Relaxed structures from a DFT study of SiH2(NHtBu)2 adsorbed on amorphous SiO2 with 4.1 OH per nm²

They can include metastable forms and reference structures, such as a clean host or a free molecule. Learned potentials proposed many of the starting structures, and made any amorphous part.

A slab (C8H34N2O60Si30), relaxed in r2SCAN+rVV10 with the first 34 atoms held:
134
Lattice="12.0481 0 0 -0.1842 12.0409 0 0 0 35" pbc="T T F"
H 6.495 8.504 5
H 1.397 2.37 5.221
H 5.891 4.253 5.189
H 11.44 11.547 5.236
O 0.269 11.591 5.618
O 0.771 2.226 5.933
O 8.161 3.645 6.092
H 10.633 4.226 6.212
Si 6.606 3.958 6.436
Si 6.571 8.685 6.449
Si 0.771 0.764 6.654
O 7.192 10.182 6.744
H 2.94 4.14 6.884
Si 9.444 3.98 7.027
O 5.941 2.668 7.147
O 7.549 7.546 7.092
O 5.076 8.57 7.086
O 2.237 0.405 7.21
O 6.488 5.182 7.481
O 9.145 0.083 7.704
O 11.695 0.874 7.784
O 9.067 5.368 7.81
O 3.884 10.753 7.875
O 9.703 2.679 7.951
Si 7.654 6.183 7.968
Si 7.948 10.878 8
Si 3.326 0.06 8.346
Si 10.2 1.178 8.301
Si 4.285 9.267 8.312
O 8.806 9.659 8.647
O 2.967 8.441 8.835
O 6.863 11.426 9.101
O 5.329 9.28 9.562
O 2.308 11.819 9.685
Si 3.01 4.295 8.326
O 3.015 5.892 8.454
O 4.472 1.163 8.661
Si 5.364 2.516 8.668
O 4.375 3.742 8.989
O 1.791 3.6 9.14
O 7.322 6.418 9.537
Si 2.843 7.019 9.565
O 6.529 2.632 9.803
O 10.353 1.096 9.903
Si 9.19 9.477 10.219
O 1.389 6.79 10.254
O 10.67 10.012 10.512
O 11.729 3.273 10.564
O 4.122 7.027 10.578
Si 1.296 3.316 10.658
O 8.997 7.962 10.717
Si 7.103 11.494 10.706
O 9.044 3.181 10.776
Si 10.45 2.356 10.928
Si 4.958 8.395 10.905
O 7.961 0.866 11.025
Si 7.61 2.439 11.001
Si 7.654 7.081 10.968
Si 2.005 0.29 11.133
O 8.165 10.358 11.106
O 1.965 1.922 11.188
O 0.33 11.798 11.375
O 6.399 7.99 11.492
O 1.703 4.587 11.619
Si 1.172 6.129 11.725
O 5.859 11.338 11.733
O 3.967 9.264 11.836
Si 11.413 10.596 11.823
O 7.935 6.053 12.178
O 2.752 11.636 12.279
O 10.71 1.825 12.419
O 11.721 6.128 12.358
O 0.222 9.334 12.366
O 7.12 2.763 12.51
O 1.96 7.197 12.677
Si 3.368 10.277 12.94
O 10.377 11.242 12.904
H 3.818 4.708 13.233
Si 1.164 8.46 13.353
Si 5.941 11.3 13.384
Si 10.296 0.713 13.525
H 1.6 2.738 13.645
H 8.022 10.511 13.641
Si 8.245 6.468 13.733
O 8.714 0.929 13.793
Si 11.204 6.594 13.849
O 9.714 7.181 13.75
Si 7.373 1.858 13.863
H 5.402 4.291 13.893
H 4.866 5.976 13.901
O 2.285 9.498 13.873
O 7.115 10.291 13.888
O 4.558 10.688 13.935
O 6.189 0.756 13.956
C 4.535 4.941 14.023
H 7.063 8.365 14.135
O 7.128 7.426 14.371
O 0.164 7.752 14.419
O 8.348 5.12 14.642
H 2.173 0.4 14.783
H 1.986 5.513 14.764
O 11.064 0.92 14.906
H 9.257 4.948 14.946
O 11.095 5.325 14.86
H 0.004 0.886 15.029
H 7.565 3.709 15.047
Si 1.933 2.688 15.092
H 11.833 4.737 15.069
O 7.28 2.779 15.164
C 3.906 4.73 15.405
N 1.727 1.003 15.47
H 4.229 2.688 15.498
H 3.045 6.703 15.501
N 3.446 3.331 15.554
C 2.714 5.665 15.567
H 0.857 3.454 15.787
H 1.516 10.414 16.078
H 5.357 6.018 16.373
H 5.746 4.296 16.457
C 4.932 5.02 16.499
H 2.217 5.517 16.528
H -0.04 11.142 16.524
H 3.684 11.704 16.462
C 1.859 0.4 16.83
C 1.013 11.064 16.798
C 3.334 0.255 17.21
H 3.812 1.232 17.29
H 0.093 1.437 17.545
H 4.466 4.952 17.484
C 1.138 1.299 17.828
H 1.08 10.59 17.779
H 1.617 2.279 17.898
H 3.247 11.789 18.173
H 1.17 0.844 18.819

A slab (C8H34N2O60Si30), relaxed in r2SCAN+rVV10 with the first 34 atoms held:
134
Lattice="12.0481 0 0 -0.1842 12.0409 0 0 0 35" pbc="T T F"
H 6.495 8.504 5
H 1.397 2.37 5.221
H 5.891 4.253 5.189
H 11.44 11.547 5.236
O 0.269 11.591 5.618
O 0.771 2.226 5.933
O 8.161 3.645 6.092
H 10.633 4.226 6.212
Si 6.606 3.958 6.436
Si 6.571 8.685 6.449
Si 0.771 0.764 6.654
O 7.192 10.182 6.744
H 2.94 4.14 6.884
Si 9.444 3.98 7.027
O 5.941 2.668 7.147
O 7.549 7.546 7.092
O 5.076 8.57 7.086
O 2.237 0.405 7.21
O 6.488 5.182 7.481
O 9.145 0.083 7.704
O 11.695 0.874 7.784
O 9.067 5.368 7.81
O 3.884 10.753 7.875
O 9.703 2.679 7.951
Si 7.654 6.183 7.968
Si 7.948 10.878 8
Si 3.326 0.06 8.346
Si 10.2 1.178 8.301
Si 4.285 9.267 8.312
O 8.806 9.659 8.647
O 2.967 8.441 8.835
O 6.863 11.426 9.101
O 5.329 9.28 9.562
O 2.308 11.819 9.685
Si 3.018 4.287 8.327
O 3.024 5.884 8.45
O 4.474 1.161 8.66
Si 5.369 2.512 8.669
O 4.384 3.74 8.993
O 1.805 3.579 9.141
O 7.323 6.413 9.539
Si 2.853 7.015 9.555
O 6.538 2.624 9.803
O 10.356 1.094 9.904
O 1.394 6.79 10.23
Si 9.196 9.469 10.214
O 10.686 9.987 10.488
O 11.736 3.267 10.568
O 4.128 7.024 10.572
Si 1.304 3.305 10.661
O 9 7.955 10.715
Si 7.107 11.487 10.706
O 9.053 3.175 10.785
Si 10.46 2.349 10.933
Si 4.958 8.395 10.908
O 7.967 0.858 11.032
Si 7.617 2.431 11.003
Si 7.654 7.08 10.968
Si 2.007 0.278 11.142
O 8.171 10.351 11.099
O 1.96 1.915 11.219
O 0.329 11.787 11.373
O 6.402 7.989 11.49
O 1.708 4.59 11.604
Si 1.172 6.132 11.696
O 5.864 11.33 11.731
Si 11.413 10.578 11.806
O 3.974 9.249 11.855
O 7.935 6.057 12.184
O 11.706 6.141 12.292
O 2.761 11.607 12.261
O 10.726 1.825 12.431
O 0.217 9.325 12.371
O 7.129 2.759 12.512
O 1.953 7.188 12.663
O 10.326 11.214 12.841
Si 3.367 10.267 12.958
H 3.885 5.069 13.153
Si 1.164 8.45 13.354
Si 5.945 11.289 13.382
Si 10.315 0.672 13.499
H 8.026 10.478 13.575
Si 8.241 6.478 13.738
O 8.745 0.937 13.802
H 5.445 4.551 13.796
Si 11.202 6.577 13.794
O 9.717 7.178 13.758
Si 7.394 1.849 13.86
H 1.05 3.485 13.943
O 2.284 9.479 13.884
O 7.129 10.284 13.874
O 4.566 10.682 13.941
O 6.212 0.746 13.953
C 4.564 5.166 14.002
H 4.888 6.207 14.08
H 7.072 8.383 14.143
H 2.109 1.317 14.277
O 7.139 7.444 14.382
O 0.157 7.716 14.401
H 11.759 4.52 14.472
O 8.342 5.133 14.655
O 11.153 5.232 14.729
H 1.966 5.566 14.74
O 11.214 0.68 14.813
Si 1.892 2.653 14.864
H 9.261 4.927 14.897
H 4.216 2.679 14.952
H 7.566 3.71 15.038
N 3.438 3.303 15.126
O 7.31 2.772 15.161
H 11.665 1.438 15.273
C 3.88 4.703 15.292
C 2.665 5.578 15.577
H 2.976 6.613 15.724
N 0.75 2.475 16.176
H 5.668 4.08 16.346
H 0.249 3.332 16.396
H 1.002 11.881 16.405
C 4.854 4.795 16.466
H 2.144 5.249 16.48
H 5.283 5.798 16.527
H 2.748 0.633 16.69
C 1.759 0.441 17.113
C 1.03 1.74 17.445
H 4.344 4.577 17.407
H 11.122 0.798 17.473
H 2.846 2.83 17.902
H 1.716 11.901 18.026
C 11.738 1.433 18.111
H 11.188 2.357 18.313
C 1.889 2.6 18.372
H 1.383 3.541 18.606
H 11.895 0.923 19.063
H 2.079 2.078 19.312

A slab (C8H34N2O60Si30), relaxed in r2SCAN+rVV10 with the first 34 atoms held:
134
Lattice="12.0481 0 0 -0.1842 12.0409 0 0 0 35" pbc="T T F"
H 6.495 8.504 5
H 1.397 2.37 5.221
H 5.891 4.253 5.189
H 11.44 11.547 5.236
O 0.269 11.591 5.618
O 0.771 2.226 5.933
O 8.161 3.645 6.092
H 10.633 4.226 6.212
Si 6.606 3.958 6.436
Si 6.571 8.685 6.449
Si 0.771 0.764 6.654
O 7.192 10.182 6.744
H 2.94 4.14 6.884
Si 9.444 3.98 7.027
O 5.941 2.668 7.147
O 7.549 7.546 7.092
O 5.076 8.57 7.086
O 2.237 0.405 7.21
O 6.488 5.182 7.481
O 9.145 0.083 7.704
O 11.695 0.874 7.784
O 9.067 5.368 7.81
O 3.884 10.753 7.875
O 9.703 2.679 7.951
Si 7.654 6.183 7.968
Si 7.948 10.878 8
Si 3.326 0.06 8.346
Si 10.2 1.178 8.301
Si 4.285 9.267 8.312
O 8.806 9.659 8.647
O 2.967 8.441 8.835
O 6.863 11.426 9.101
O 5.329 9.28 9.562
O 2.308 11.819 9.685
Si 3.013 4.292 8.329
O 3.005 5.887 8.467
O 4.472 1.163 8.661
Si 5.366 2.515 8.669
O 4.383 3.746 8.989
O 1.802 3.577 9.139
O 7.321 6.417 9.536
Si 2.839 7.021 9.573
O 6.533 2.622 9.807
O 10.357 1.098 9.902
Si 9.194 9.47 10.214
O 1.388 6.796 10.268
O 10.683 9.995 10.485
O 11.736 3.278 10.564
O 4.123 7.032 10.581
Si 1.306 3.315 10.661
O 8.996 7.959 10.714
Si 7.11 11.494 10.705
O 9.05 3.181 10.779
Si 10.459 2.363 10.918
Si 4.958 8.399 10.91
O 7.975 0.863 11.033
Si 7.615 2.436 11.005
Si 7.654 7.077 10.969
Si 2.014 0.288 11.138
O 8.18 10.362 11.105
O 1.958 1.919 11.211
O 0.336 11.79 11.373
O 6.402 7.991 11.492
O 1.72 4.588 11.608
Si 1.179 6.127 11.739
O 5.869 11.34 11.732
Si 11.436 10.566 11.791
O 3.977 9.267 11.852
O 7.939 6.045 12.172
O 0.244 9.317 12.344
O 2.765 11.633 12.271
O 10.726 1.812 12.407
O 11.739 6.117 12.384
O 7.134 2.758 12.517
O 1.978 7.195 12.684
O 10.38 11.204 12.874
Si 3.373 10.285 12.956
H 3.723 4.616 13.35
Si 1.178 8.454 13.357
Si 5.955 11.291 13.384
Si 10.296 0.672 13.464
H 8.008 10.398 13.483
Si 8.277 6.457 13.724
O 9.731 7.197 13.719
O 8.758 0.956 13.822
H 1.643 3.094 13.827
H 4.932 5.83 13.803
Si 7.393 1.864 13.875
Si 11.217 6.583 13.883
O 2.282 9.51 13.88
O 7.131 10.27 13.863
O 4.571 10.693 13.942
O 6.235 0.741 13.967
H 5.28 4.107 14.015
C 4.498 4.866 14.079
H 7.058 8.327 14.142
O 7.144 7.391 14.378
O 0.168 7.771 14.423
O 8.419 5.107 14.625
O 11.158 0.847 14.833
H 9.35 4.983 14.912
O 11.101 5.355 14.905
H 1.986 5.711 14.917
H 11.94 0.304 14.959
H 7.629 3.715 15.047
O 7.321 2.789 15.173
H 3.214 6.936 15.22
Si 1.926 2.868 15.268
H 11.776 4.669 15.306
H 2.134 1.407 15.488
H 11.767 2.768 15.512
C 3.919 4.918 15.497
C 2.826 5.976 15.565
N 3.337 3.608 15.873
N 0.39 3.39 15.971
H 4.062 2.949 16.126
H 5.504 6.193 16.235
H 5.788 4.47 16.492
C 5.022 5.249 16.497
H 2.449 6.093 16.58
H 10.097 2.633 17.031
H 10.236 4.397 17.172
C 0.066 3.34 17.437
H 4.613 5.325 17.506
H 0.091 1.17 17.557
C 10.595 3.446 17.567
H 0.402 5.463 17.689
H 1.629 1.933 18.001
C 0.543 2.028 18.06
C 0.731 4.521 18.132
H 1.817 4.456 18.052
H 10.301 3.384 18.617
H 0.262 1.987 19.114
H 0.462 4.527 19.19

The free adsorbate (C8H22N2Si), relaxed in r2SCAN+rVV10:
33
C8H22N2Si
Si -0.882 -0.03 -1.119
H -2.011 0.786 -0.611
H -1.022 -0.133 -2.603
C 1.663 2.377 -2.021
C 1.008 2.115 -0.659
C -0.19 3.044 -0.483
C 2.022 2.377 0.455
N 0.568 0.716 -0.558
H 2.008 3.41 -2.103
H 2.525 1.72 -2.162
H 0.955 2.184 -2.829
H -0.698 2.847 0.463
H 0.145 4.082 -0.489
H -0.914 2.922 -1.29
H 2.398 3.401 0.41
H 2.876 1.701 0.361
H 1.564 2.213 1.431
H 1.364 0.09 -0.587
C -1.724 -3.513 0.752
C -0.899 -2.227 0.745
C 0.545 -2.54 1.158
C -1.503 -1.225 1.726
N -0.936 -1.66 -0.609
H -2.757 -3.304 0.468
H -1.313 -4.237 0.042
H -1.718 -3.975 1.74
H 1.006 -3.224 0.441
H 1.135 -1.623 1.189
H 0.582 -3.006 2.146
H -2.538 -1.001 1.462
H -0.936 -0.291 1.727
H -1.483 -1.632 2.737
H -0.84 -2.361 -1.329
